Relaxed structures from a DFT study of cyclo[C(CCO)CCHCHCH] adsorbed on Rh(211)

They can include metastable forms and reference structures, such as a clean host or a free molecule. Learned potentials proposed many of the starting structures, and made any amorphous part.

A slab (C7H3ORh72), relaxed in rev-vdW-DF2 with the first 36 atoms held:
83
Lattice="10.4379 0 0 -2.0876 10.227 0 0 0 25" pbc="T T F"
Rh 9.394 0.852 6
Rh 7.307 2.557 6
Rh 5.219 4.261 6
Rh 3.131 5.966 6
Rh 1.044 7.67 6
Rh -1.044 9.375 6
Rh 3.479 0 6.778
Rh 1.392 1.704 6.778
Rh -0.696 3.409 6.778
Rh 7.654 5.114 6.778
Rh 5.567 6.818 6.778
Rh 3.479 8.523 6.778
Rh 5.915 0.852 7.556
Rh 3.827 2.557 7.556
Rh 1.74 4.261 7.556
Rh -0.348 5.966 7.556
Rh 8.002 7.67 7.556
Rh 5.915 9.375 7.556
Rh 0 0 8.334
Rh 8.35 1.704 8.334
Rh 6.263 3.409 8.334
Rh 4.175 5.114 8.334
Rh 2.088 6.818 8.334
Rh 0 8.523 8.334
Rh 2.436 0.852 9.112
Rh 0.348 2.557 9.112
Rh 8.698 4.261 9.112
Rh 6.611 5.966 9.112
Rh 4.523 7.67 9.112
Rh 2.436 9.375 9.112
Rh 6.959 0 9.89
Rh 4.871 1.704 9.89
Rh 2.783 3.409 9.89
Rh 0.696 5.114 9.89
Rh -1.392 6.818 9.89
Rh 6.959 8.523 9.89
Rh 9.394 0.851 10.635
Rh 1.026 7.66 10.638
Rh -1.045 9.386 10.631
Rh 7.288 2.541 10.67
Rh 5.205 4.248 10.669
Rh 3.126 5.949 10.655
Rh 1.375 1.687 11.399
Rh 9.718 3.386 11.398
Rh 7.638 5.095 11.401
Rh 5.559 6.807 11.405
Rh 3.464 8.501 11.407
Rh 1.377 10.2 11.397
Rh 5.909 0.858 12.19
Rh 3.834 2.549 12.18
Rh 1.728 4.247 12.191
Rh -0.349 5.958 12.176
Rh 8.007 7.68 12.163
Rh 5.905 9.365 12.173
Rh 8.346 1.695 13.034
Rh 2.044 6.856 12.993
Rh -0.018 8.529 13.018
Rh 8.328 10.214 13.026
Rh 6.261 3.394 13.107
Rh 4.139 5.1 13.057
Rh 2.402 0.794 13.685
Rh 0.303 2.535 13.699
Rh 8.723 4.246 13.692
Rh 2.417 9.381 13.707
Rh 6.685 5.975 13.761
Rh 4.495 7.681 13.808
Rh 2.67 3.219 14.448
Rh 0.758 5.127 14.446
Rh 9.043 6.81 14.412
Rh 6.937 8.493 14.412
Rh 4.848 10.178 14.414
Rh 4.792 1.612 14.501
C 3.62 6.209 14.896
C 5.715 4.741 14.959
C 4.318 5.022 15.317
C 2.188 6.343 15.298
C 6.051 3.458 15.554
H 7.068 3.13 15.769
C 3.788 3.893 16.1
C 4.886 2.927 16.229
O 1.722 6.929 16.263
H 3.052 4.036 16.899
H 4.951 2.226 17.065

A slab (C7H3ORh72), relaxed in rev-vdW-DF2 with the first 36 atoms held:
83
Lattice="10.4379 0 0 -2.0876 10.227 0 0 0 25" pbc="T T F"
Rh 9.394 0.852 6
Rh 7.307 2.557 6
Rh 5.219 4.261 6
Rh 3.131 5.966 6
Rh 1.044 7.67 6
Rh -1.044 9.375 6
Rh 3.479 0 6.778
Rh 1.392 1.704 6.778
Rh -0.696 3.409 6.778
Rh 7.654 5.114 6.778
Rh 5.567 6.818 6.778
Rh 3.479 8.523 6.778
Rh 5.915 0.852 7.556
Rh 3.827 2.557 7.556
Rh 1.74 4.261 7.556
Rh -0.348 5.966 7.556
Rh 8.002 7.67 7.556
Rh 5.915 9.375 7.556
Rh 0 0 8.334
Rh 8.35 1.704 8.334
Rh 6.263 3.409 8.334
Rh 4.175 5.114 8.334
Rh 2.088 6.818 8.334
Rh 0 8.523 8.334
Rh 2.436 0.852 9.112
Rh 0.348 2.557 9.112
Rh 8.698 4.261 9.112
Rh 6.611 5.966 9.112
Rh 4.523 7.67 9.112
Rh 2.436 9.375 9.112
Rh 6.959 0 9.89
Rh 4.871 1.704 9.89
Rh 2.783 3.409 9.89
Rh 0.696 5.114 9.89
Rh -1.392 6.818 9.89
Rh 6.959 8.523 9.89
Rh 3.132 5.97 10.633
Rh 1.053 7.675 10.629
Rh -1.052 9.354 10.643
Rh 9.377 0.839 10.663
Rh 7.296 2.543 10.668
Rh 5.205 4.242 10.666
Rh 1.368 1.674 11.411
Rh 9.737 3.399 11.404
Rh 7.639 5.092 11.399
Rh 5.548 6.794 11.39
Rh 3.466 8.504 11.404
Rh 1.369 10.211 11.396
Rh 5.913 0.855 12.18
Rh 3.835 2.554 12.19
Rh 1.74 4.261 12.169
Rh -0.343 5.974 12.159
Rh 8 7.667 12.17
Rh 5.902 9.363 12.196
Rh 4.164 5.113 13.024
Rh 2.078 6.801 13.02
Rh 0.01 8.515 13.013
Rh 8.342 1.688 13.065
Rh 6.25 3.413 13.112
Rh -2.058 10.177 13.09
Rh 2.46 0.84 13.717
Rh 6.582 5.994 13.679
Rh 4.51 7.622 13.703
Rh 2.383 9.335 13.686
Rh 0.378 2.581 13.793
Rh 8.681 4.346 13.762
Rh 2.752 3.391 14.41
Rh 0.671 5.107 14.41
Rh 9.04 6.808 14.407
Rh 4.71 10.087 14.448
Rh 4.802 1.617 14.503
Rh 6.891 8.414 14.515
C 9.525 1.53 14.914
C 10.03 0.186 15.03
C 7.618 3.2 14.982
C 8.211 1.904 15.336
C 6.299 3.231 15.59
H 5.736 4.14 15.798
O 8.038 9.62 15.997
C 7.234 1.109 16.095
C 6.05 1.965 16.246
H 7.545 0.408 16.878
H 5.352 1.855 17.081

A slab (C7H3ORh72), relaxed in rev-vdW-DF2 with the first 36 atoms held:
83
Lattice="10.4379 0 0 -2.0876 10.227 0 0 0 25" pbc="T T F"
Rh 9.394 0.852 6
Rh 7.307 2.557 6
Rh 5.219 4.261 6
Rh 3.131 5.966 6
Rh 1.044 7.67 6
Rh -1.044 9.375 6
Rh 3.479 0 6.778
Rh 1.392 1.704 6.778
Rh -0.696 3.409 6.778
Rh 7.654 5.114 6.778
Rh 5.567 6.818 6.778
Rh 3.479 8.523 6.778
Rh 5.915 0.852 7.556
Rh 3.827 2.557 7.556
Rh 1.74 4.261 7.556
Rh -0.348 5.966 7.556
Rh 8.002 7.67 7.556
Rh 5.915 9.375 7.556
Rh 0 0 8.334
Rh 8.35 1.704 8.334
Rh 6.263 3.409 8.334
Rh 4.175 5.114 8.334
Rh 2.088 6.818 8.334
Rh 0 8.523 8.334
Rh 2.436 0.852 9.112
Rh 0.348 2.557 9.112
Rh 8.698 4.261 9.112
Rh 6.611 5.966 9.112
Rh 4.523 7.67 9.112
Rh 2.436 9.375 9.112
Rh 6.959 0 9.89
Rh 4.871 1.704 9.89
Rh 2.783 3.409 9.89
Rh 0.696 5.114 9.89
Rh -1.392 6.818 9.89
Rh 6.959 8.523 9.89
Rh 9.379 0.85 10.634
Rh 7.305 2.561 10.636
Rh 3.133 5.957 10.642
Rh 1.044 7.656 10.633
Rh -1.06 9.363 10.629
Rh 5.214 4.254 10.65
Rh 1.37 1.677 11.413
Rh 9.742 3.379 11.448
Rh 7.64 5.092 11.412
Rh 5.549 6.796 11.414
Rh 3.456 8.505 11.419
Rh 1.371 10.203 11.425
Rh 5.9 0.852 12.169
Rh 3.81 2.535 12.179
Rh 1.729 4.234 12.185
Rh -0.345 5.953 12.176
Rh 7.995 7.659 12.18
Rh 5.891 9.378 12.174
Rh 10.415 0.02 12.973
Rh 8.304 1.712 12.981
Rh 6.26 3.41 13.033
Rh 4.177 5.109 13.028
Rh 2.095 6.78 12.996
Rh 0.01 8.518 12.965
Rh 8.685 4.277 13.719
Rh 6.631 5.971 13.73
Rh 4.518 7.649 13.715
Rh 2.449 0.892 13.818
Rh 0.305 2.525 13.934
Rh 2.385 9.302 13.862
Rh 4.89 1.681 14.417
Rh 2.8 3.448 14.419
Rh 0.668 5.094 14.423
Rh 6.945 8.539 14.433
Rh 4.803 10.17 14.414
Rh -1.328 6.866 14.463
C -0.126 8.522 15.02
C 8.221 10.03 15.026
C -0.783 9.792 15.323
C 1.315 8.453 15.418
C 10.013 1.164 15.534
H 9.009 1.489 15.813
C 1.866 0.766 15.913
C 0.779 1.748 16.038
O 1.854 8.072 16.423
H 2.747 0.784 16.556
H 0.817 2.584 16.736

A slab (C7H3ORh72), relaxed in rev-vdW-DF2 with the first 36 atoms held:
83
Lattice="10.4379 0 0 -2.0876 10.227 0 0 0 25" pbc="T T F"
Rh 9.394 0.852 6
Rh 7.307 2.557 6
Rh 5.219 4.261 6
Rh 3.131 5.966 6
Rh 1.044 7.67 6
Rh -1.044 9.375 6
Rh 3.479 0 6.778
Rh 1.392 1.704 6.778
Rh -0.696 3.409 6.778
Rh 7.654 5.114 6.778
Rh 5.567 6.818 6.778
Rh 3.479 8.523 6.778
Rh 5.915 0.852 7.556
Rh 3.827 2.557 7.556
Rh 1.74 4.261 7.556
Rh -0.348 5.966 7.556
Rh 8.002 7.67 7.556
Rh 5.915 9.375 7.556
Rh 0 0 8.334
Rh 8.35 1.704 8.334
Rh 6.263 3.409 8.334
Rh 4.175 5.114 8.334
Rh 2.088 6.818 8.334
Rh 0 8.523 8.334
Rh 2.436 0.852 9.112
Rh 0.348 2.557 9.112
Rh 8.698 4.261 9.112
Rh 6.611 5.966 9.112
Rh 4.523 7.67 9.112
Rh 2.436 9.375 9.112
Rh 6.959 0 9.89
Rh 4.871 1.704 9.89
Rh 2.783 3.409 9.89
Rh 0.696 5.114 9.89
Rh -1.392 6.818 9.89
Rh 6.959 8.523 9.89
Rh 7.302 2.539 10.638
Rh 5.207 4.243 10.635
Rh 3.119 5.962 10.64
Rh 1.05 7.676 10.635
Rh -1.043 9.365 10.643
Rh 9.383 0.845 10.661
Rh 1.372 1.681 11.406
Rh 9.728 3.402 11.408
Rh 7.632 5.094 11.417
Rh 5.544 6.791 11.418
Rh 1.379 10.206 11.415
Rh 3.48 8.491 11.451
Rh 5.913 0.833 12.177
Rh 3.812 2.546 12.172
Rh 1.722 4.269 12.169
Rh -0.357 5.967 12.167
Rh 7.988 7.651 12.173
Rh 5.898 9.34 12.194
Rh 8.415 1.67 12.993
Rh 6.283 3.411 12.989
Rh 4.162 5.124 12.986
Rh 2.054 6.823 12.987
Rh -0.002 8.515 13.02
Rh -2.075 10.211 13.021
Rh 2.431 0.845 13.721
Rh 0.378 2.543 13.71
Rh 2.428 9.378 13.725
Rh 8.678 4.235 13.835
Rh 6.637 6.012 13.811
Rh 4.496 7.64 13.941
Rh 2.763 3.421 14.433
Rh 0.642 5.072 14.411
Rh -1.37 6.803 14.415
Rh 6.992 8.556 14.42
Rh 4.822 1.7 14.452
Rh 4.805 10.198 14.475
C 7.442 3.012 14.927
C 4.037 4.903 15.048
C 6.016 3.298 15.058
O 7.92 1.818 15.169
C 5.463 4.61 15.33
C 3.789 6.273 15.554
C 6.077 5.798 15.892
H 2.802 6.628 15.853
C 5.022 6.814 16.035
H 6.967 5.785 16.522
H 5.101 7.652 16.729
